Relaxed crystal structures

Co3Ni2 (R-3m), relaxed in r2SCAN:
{"group": "R-3m", "cell": {"a": 2.465, "c": 30.355}, "sites": [["Co", "3a", 0, 0, 0], ["Co", "6c", 0, 0, 0.4], ["Ni", "6c", 0, 0, 0.2001]]}

Ba3Ni2 (P-6m2), relaxed in r2SCAN:
{"group": "P-6m2", "cell": {"a": 4.283, "c": 12.125}, "sites": [["Ba", "2g", 0, 0, 0.1677], ["Ba", "1d", "1/3", "2/3", 0.5], ["Ni", "1c", "1/3", "2/3", 0], ["Ni", "1e", "2/3", "1/3", 0]]}

Ni2Pd3 (C2/m), relaxed in r2SCAN:
{"group": "I2/m", "cell": {"a": 6.088, "b": 3.799, "c": 5.819, "beta": 90.98}, "sites": [["Pd", "2a", 0, 0, 0], ["Pd", "4i", 0.7988, 0, 0.4143], ["Ni", "4i", 0.404, 0, 0.1939]]}

Ni2Cu3 (C2/m), relaxed in r2SCAN:
{"group": "I2/m", "cell": {"a": 5.568, "b": 3.525, "c": 5.603, "beta": 89.43}, "sites": [["Cu", "2a", 0, 0, 0], ["Cu", "4i", 0.7998, 0, 0.4011], ["Ni", "4i", 0.3966, 0, 0.1976]]}

Ni2Pd3 (P4/m), relaxed in r2SCAN:
{"group": "P4/m", "cell": {"a": 6.045, "c": 3.658}, "sites": [["Pd", "1a", 0, 0, 0], ["Pd", "1d", 0.5, 0.5, 0.5], ["Pd", "4k", 0.1045, 0.3074, 0.5], ["Ni", "4j", 0.4034, 0.2023, 0]]}

Ni2Pd3 (P-1), relaxed in r2SCAN:
{"group": "P-1", "cell": {"a": 6.083, "b": 6.04, "c": 4.563, "alpha": 74.92, "beta": 57.76, "gamma": 90.44}, "sites": [["Pd", "1a", 0, 0, 0], ["Pd", "1f", 0.5, 0, 0.5], ["Pd", "2i", 0.31, 0.4091, 0.4826], ["Pd", "2i", 0.8968, 0.2042, 0.5065], ["Ni", "2i", 0.4004, 0.2001, 0.0021], ["Ni", "2i", 0.8053, 0.4004, -0.0022]]}
